Computed properties of FrRuCl4F2 (P-1)

This crystal was modelled from FrOsF6 (R-3; itself a constructed crystal) by replacing Os by Ru, then replacing 66.7% of the F by Cl in an ordered pattern.

Method
Our DFT code relaxed the cell in PBEsol, with our DFT code's soft PAW datasets, plane waves to 480 eV, Gaussian smearing of 0.02 eV. That geometry also served for the hybrid HSE06 (VASP).

Computing times, on virtual CPUs of a shared AMD EPYC server
Method | k-points | One run
PBEsol (our DFT code) | 5×5×5 | 2.1 min on 1 CPU
r2SCAN (our DFT code) | 5×5×5 | 1.8 min on 1 CPU
HSE06 (VASP) | 3×3×3 | not given
One run is the wall time to compute the 8-atom cell from scratch, at fixed geometry with those k-points, plus any analysis of its bands, orbitals and charges, which differs between methods.

The cell's proportions changed by 42% as it relaxed. Bulk FrRuCl4F2 was computed with parallel spins. At its relaxed geometry under PBEsol, the lower of two antiparallel starts ends about 35 meV per magnetic atom lower, so the moment, gap and stability given are not the ground state's.

Structure
The crystal is triclinic (P-1). Its primitive cell in extended XYZ format, in Å:
8
Lattice="5.1867 1.9993 2.8068 -4.8833 1.8421 2.4912 0.0155 -5.0482 3.6832" pbc="T T T"
F -0.226 0.778 5.713
F 0.545 -1.985 3.268
Cl -1.106 -2.062 5.728
Cl 1.425 0.855 3.253
Cl 2.002 -1.148 5.715
Cl -1.683 -0.059 3.266
Ru 0.159 -0.603 4.491
Fr 0 0 0

Stability
At 0 K, PBEsol finds no imaginary vibration at the zone centre, though r2SCAN in our DFT code finds almost no stiffness against one strain.

Properties
Property | Method and value
Band gap (eV) | PBEsol gives 0.21, HSE06 gives 1.52
Formation energy (eV/atom) | PBEsol gives −1.304
Spin moment per atom (μB) | PBEsol gives 0.38, HSE06 gives 0.38
Volume per atom (Å³) | PBEsol gives 25.70

The PBEsol gap is so narrow that the bands may be crossed or inverted. In VASP, PBEsol gives a volume per atom of 25.17 Å³. The hybrid HSE06 in our DFT code has no result, as its relaxation didn't settle in 14 steps. The hybrid HSE12 in our DFT code has no result, as its relaxation didn't settle in 14 steps.